Relaxed structures: R-3 CaSnO3(10-14) on I-42d CdSiAs2(110)

2 cells of CaSnO3(10-14) on 2 of CdSiAs2(110), with [20-2-1] along [1-10]; the film is strained by +2.5% and −0.8% in the plane and −0.7% along its normal. The learned potential PET-MAD placed the film on the substrate, for up to three pairs of terminations. DFT then relaxed up to 6 Å on each side of the interface, with the rest of the substrate held and the rest of the film rigid, and the same atoms of each slab alone.

The interface (44 As, 28 Ca, 22 Cd, 84 O, 22 Si and 28 Sn atoms), relaxed in r2SCAN+rVV10:
228
Lattice="5.0663 6.6295 0 -8.675 6.6295 0 0 0 56" pbc="T T F"
As -4.194 6.015 6.537
As 2.677 6.015 6.537
As -0.189 2.437 7.033
As -1.994 9.067 7.033
Cd -4.653 3.59 7.432
Cd 2.218 3.59 7.432
Si -2.309 6.768 7.489
Si 4.561 6.768 7.489
As -0.794 5.722 8.919
As -2.598 12.351 8.919
Cd -5.139 6.607 9.007
Cd 1.731 6.607 9.007
Si -0.937 3.349 9.076
Si -2.742 9.979 9.076
As -3.169 2.596 9.336
As -4.973 9.225 9.336
As 0.249 2.643 11.026
As -1.556 9.272 11.026
Si 2.505 3.314 11.223
Cd -8.656 6.646 11.212
Cd -1.786 6.646 11.212
Si 0.701 9.943 11.223
As -4.251 5.673 11.354
As 2.62 5.673 11.354
As -5.16 8.982 13.118
As 1.711 8.982 13.118
Cd -0.902 3.315 13.286
Si -5.24 6.63 13.286
Si 1.631 6.63 13.286
Cd -2.706 9.944 13.286
As -7.488 5.935 13.455
As -0.618 5.935 13.455
As -4.053 5.935 15.204
As 2.818 5.935 15.204
Si 0 0 15.372
Cd -4.337 3.315 15.372
Cd 2.533 3.315 15.372
Si -1.804 6.63 15.372
As 0.08 2.352 15.541
As -1.724 8.982 15.541
As -0.822 5.667 17.29
As -2.627 12.296 17.29
Si -0.902 3.315 17.458
Cd -5.24 6.63 17.458
Cd 1.631 6.63 17.458
Si -2.706 9.944 17.458
As -3.151 2.62 17.627
As -4.955 9.249 17.627
As 0.285 2.62 19.376
As -1.52 9.249 19.376
Cd 0 0 19.544
Si -4.337 3.315 19.544
Si 2.533 3.315 19.544
Cd -1.804 6.63 19.544
As -4.258 5.667 19.713
As 2.613 5.667 19.713
As -5.16 8.982 21.462
As 1.711 8.982 21.462
Cd -0.902 3.315 21.63
Si -5.24 6.63 21.63
Si 1.631 6.63 21.63
Cd -2.706 9.944 21.63
As -7.488 5.935 21.799
As -0.618 5.935 21.799
As 2.851 5.858 23.49
As -4.086 5.982 23.592
Si -0.003 0.017 23.694
Cd -4.391 3.373 23.679
Si -1.812 6.587 23.717
Cd -6.154 9.863 23.752
As 0.041 2.355 23.907
As -1.738 8.949 23.905
As -2.539 12.29 25.537
As -0.796 5.607 25.61
Cd 1.574 6.721 25.569
Si -2.77 9.972 25.778
As -3.195 2.648 25.927
Si -0.9 3.228 25.896
Cd -5.134 6.574 25.988
As -5.016 9.273 26.063
Cd -2.091 6.72 27.572
As -1.667 9.34 27.75
Cd -3.521 13.154 27.758
As 0.29 2.659 27.907
Si 2.511 3.701 27.868
As 2.539 6.051 27.872
Si 0.743 9.833 27.918
As -4.303 5.5 28.255
O 1.297 9.09 29.305
O -5.382 9.943 29.282
O -0.851 6.66 29.43
O -2.74 12.243 29.748
Sn 1.123 6.779 30.047
Sn -3.045 10.248 30.07
Ca -1.241 4.112 30.155
O -3.525 8.227 30.239
Ca -5.527 7.278 30.282
O 0.757 4.783 30.438
Ca -0.25 0.646 30.825
Ca -4.568 4.03 30.879
Sn -1.85 7.45 31.021
Sn 2.476 4.081 31.081
O 2.832 6.229 31.193
O -1.449 9.58 31.179
O -2.571 5.491 31.295
O -6.907 8.751 31.267
O -4.275 10.588 31.732
O 0.112 7.377 31.784
O -0.886 2.57 32.148
O -5.194 5.907 32.185
O -3.739 3.557 32.989
O -8.094 6.847 32.979
O -2.527 7.567 33.004
O 1.844 4.186 33.061
Sn 1.027 2.294 33.186
Sn -3.276 5.649 33.209
Ca 3.685 5.769 33.416
Ca -0.64 9.076 33.411
Ca 0.394 5.931 33.59
Ca -3.977 9.256 33.621
Sn -2.05 2.767 33.842
Sn -6.391 6.076 33.848
O -1.615 4.84 34.099
O 2.355 7.452 34.128
O -5.977 8.137 34.095
O -1.991 10.766 34.119
O -0.158 2.563 34.797
O -4.495 5.878 34.797
O -0.268 7.737 35.165
O -4.606 11.052 35.165
O -2.779 2.872 35.838
O -7.116 6.187 35.838
O 1.202 5.466 35.897
O -3.136 8.78 35.897
Sn 1.625 7.557 36.106
Sn -2.712 10.872 36.106
Ca -0.796 4.371 36.299
Ca -5.134 7.686 36.299
Ca 0.222 1.243 36.62
Ca -4.116 4.558 36.62
Sn 2.867 4.686 36.813
Sn -1.47 8.001 36.813
O 3.29 6.776 37.023
O -1.048 10.091 37.023
O -2.133 6.056 37.081
O -6.47 9.371 37.081
O 0.423 7.819 37.754
O -3.915 11.133 37.754
O -0.416 3.049 38.122
O -4.754 6.363 38.122
O 2.14 4.813 38.796
O -2.198 8.127 38.796
O -3.284 4.091 38.855
O -7.621 7.406 38.855
Sn 1.477 2.869 39.064
Sn -2.86 6.183 39.064
Ca 4.122 6.311 39.256
Ca -0.216 9.626 39.256
Ca 0.803 6.498 39.577
Ca -3.535 9.813 39.577
Sn -1.618 3.312 39.771
Sn -5.956 6.627 39.771
O -1.196 5.402 39.981
O 2.785 7.997 40.038
O -5.533 8.717 39.981
O -1.552 11.312 40.038
O 0.275 3.13 40.711
O -4.062 6.444 40.711
O 0.165 8.304 41.08
O -4.173 11.619 41.08
O -2.346 3.438 41.753
O 1.635 6.032 41.812
O -6.683 6.753 41.753
O -2.703 9.347 41.812
Sn 2.058 8.124 42.021
Sn -2.28 11.439 42.021
Ca -0.363 4.937 42.213
Ca -4.701 8.252 42.213
Ca 0.655 1.809 42.535
Ca -3.683 5.124 42.535
Sn 3.3 5.253 42.728
Sn -1.037 8.567 42.728
O 3.723 7.343 42.938
O -0.615 10.658 42.938
O -1.7 6.623 42.996
O -6.037 9.938 42.996
O 0.856 8.385 43.669
O -3.482 11.7 43.669
O 0.017 3.615 44.037
O -4.321 6.93 44.037
O 2.579 5.37 44.697
O -1.758 8.685 44.697
O -2.836 4.667 44.797
O -7.173 7.982 44.797
Sn 1.912 3.439 44.986
Sn -2.426 6.753 44.986
Ca 4.562 6.895 45.161
Ca 0.224 10.21 45.161
Ca 1.257 7.061 45.439
Ca -3.08 10.376 45.439
Sn -1.174 3.873 45.711
Sn -5.511 7.188 45.711
O -1.839 1.953 45.947
O -6.177 5.268 45.947
O -0.753 5.967 45.902
O -5.091 9.281 45.902
O 0.7 3.68 46.645
O -3.637 6.995 46.645
O 0.624 8.809 46.851
O -3.714 12.124 46.851
O 2.081 6.534 47.635
O -2.256 9.848 47.635
O -1.847 4 47.765
O -6.184 7.314 47.765
Sn -2.59 1.995 47.943
Sn -6.928 5.31 47.943
Ca 0.038 5.701 48.078
Ca -4.3 9.016 48.078
Ca 1.069 2.308 48.402
Ca -3.268 5.623 48.402
Sn 3.772 5.723 48.5
Sn -0.566 9.037 48.5
O -0.906 1.186 48.722
O -5.244 4.501 48.722
O 2.855 3.93 48.826
O -1.482 7.245 48.826
O 1.182 8.726 49.469
O -3.155 12.041 49.469

The strained slab of R-3 CaSnO3(10-14) alone (28 Ca, 84 O and 28 Sn atoms), relaxed in r2SCAN+rVV10:
140
Lattice="5.0663 6.6295 0 -8.675 6.6295 0 0 0 33.6" pbc="T T F"
O -0.596 7.368 6.755
O -4.934 10.683 6.754
O 2.053 8.869 7.406
O -2.283 12.183 7.406
O 0.769 4.987 7.502
O -3.569 8.301 7.502
Sn 1.148 7.075 7.726
Sn -3.189 10.389 7.725
Ca -1.208 3.862 7.807
Ca -5.545 7.177 7.807
Ca -0.18 0.472 8.141
Ca -4.518 3.788 8.141
Sn 2.451 4.181 8.28
Sn -1.887 7.496 8.281
O -2.623 5.49 8.454
O -6.96 8.805 8.454
O 2.84 6.271 8.581
O -1.498 9.586 8.581
O -0.028 7.313 9.371
O -4.365 10.628 9.371
O -0.84 2.498 9.573
O -5.177 5.813 9.573
O -3.722 3.522 10.315
O 1.7 4.218 10.271
O -8.059 6.837 10.315
O -2.638 7.533 10.271
Sn 1.033 2.301 10.505
Sn -3.304 5.616 10.505
Ca 3.67 5.745 10.785
Ca -0.668 9.06 10.785
Ca 0.366 5.907 11.062
Ca -3.972 9.222 11.062
Sn -2.05 2.739 11.234
Sn -6.387 6.053 11.234
O -1.645 4.822 11.418
O -5.982 8.137 11.418
O 2.351 7.439 11.521
O -1.986 10.754 11.521
O -0.156 2.558 12.179
O -4.493 5.873 12.179
O -0.266 7.733 12.548
O -4.604 11.047 12.548
O -2.777 2.867 13.221
O -7.114 6.182 13.221
O 1.204 5.461 13.28
O -3.134 8.776 13.28
Sn 1.627 7.553 13.489
Sn -2.71 10.867 13.489
Ca -0.794 4.366 13.681
Ca -5.132 7.681 13.681
Ca 0.224 1.238 14.003
Ca -4.114 4.553 14.003
Sn 2.869 4.681 14.196
Sn -1.468 7.996 14.196
O 3.292 6.772 14.406
O -1.046 10.086 14.406
O -2.131 6.052 14.464
O -6.468 9.367 14.464
O 0.425 7.814 15.137
O -3.913 11.129 15.137
O -0.414 3.044 15.505
O -4.752 6.359 15.505
O -3.282 4.087 16.238
O 2.142 4.808 16.179
O -7.619 7.402 16.238
O -2.196 8.123 16.179
Sn 1.479 2.864 16.447
Sn -2.858 6.178 16.447
Ca 4.124 6.307 16.639
Ca -0.214 9.622 16.639
Ca 0.805 6.494 16.96
Ca -3.533 9.808 16.96
Sn -1.616 3.307 17.154
Sn -5.954 6.622 17.154
O -1.194 5.397 17.363
O 2.788 7.992 17.421
O -5.531 8.712 17.363
O -1.55 11.307 17.421
O 0.277 3.125 18.094
O -4.061 6.44 18.094
O 0.167 8.299 18.462
O -4.171 11.614 18.462
O -2.344 3.434 19.136
O -6.681 6.749 19.136
O 1.637 6.027 19.195
O -2.701 9.342 19.195
Sn 2.06 8.119 19.404
Sn -2.278 11.434 19.404
Ca -0.361 4.933 19.596
Ca -4.699 8.247 19.596
Ca 0.657 1.805 19.918
Ca -3.681 5.119 19.918
Sn 3.302 5.248 20.111
Sn -1.035 8.563 20.111
O 3.725 7.338 20.321
O -0.613 10.653 20.321
O -1.698 6.618 20.379
O -6.035 9.933 20.379
O 0.858 8.38 21.052
O -3.48 11.695 21.052
O 0.019 3.61 21.42
O -4.319 6.925 21.42
O 2.581 5.365 22.08
O -1.756 8.68 22.08
O -2.834 4.663 22.18
O -7.171 7.977 22.18
Sn 1.914 3.434 22.369
Sn -2.424 6.749 22.369
Ca 4.564 6.891 22.544
Ca 0.226 10.205 22.544
Ca 1.259 7.057 22.821
Ca -3.078 10.371 22.821
Sn -1.172 3.868 23.094
Sn -5.509 7.183 23.094
O -1.837 1.948 23.33
O -6.175 5.263 23.33
O -0.751 5.962 23.285
O -5.089 9.277 23.285
O 0.702 3.675 24.028
O -3.635 6.99 24.028
O 0.626 8.804 24.233
O -3.712 12.119 24.233
O 2.083 6.529 25.017
O -2.254 9.844 25.017
O -1.845 3.995 25.148
O -6.182 7.31 25.148
Sn -2.588 1.991 25.326
Sn -6.926 5.305 25.326
Ca 0.04 5.697 25.46
Ca -4.298 9.011 25.46
Ca 1.071 2.303 25.785
Ca -3.266 5.618 25.785
Sn 3.774 5.718 25.883
Sn -0.564 9.033 25.883
O -0.904 1.181 26.104
O -5.242 4.496 26.104
O 2.857 3.925 26.209
O -1.48 7.24 26.209
O 1.184 8.722 26.852
O -3.153 12.036 26.852
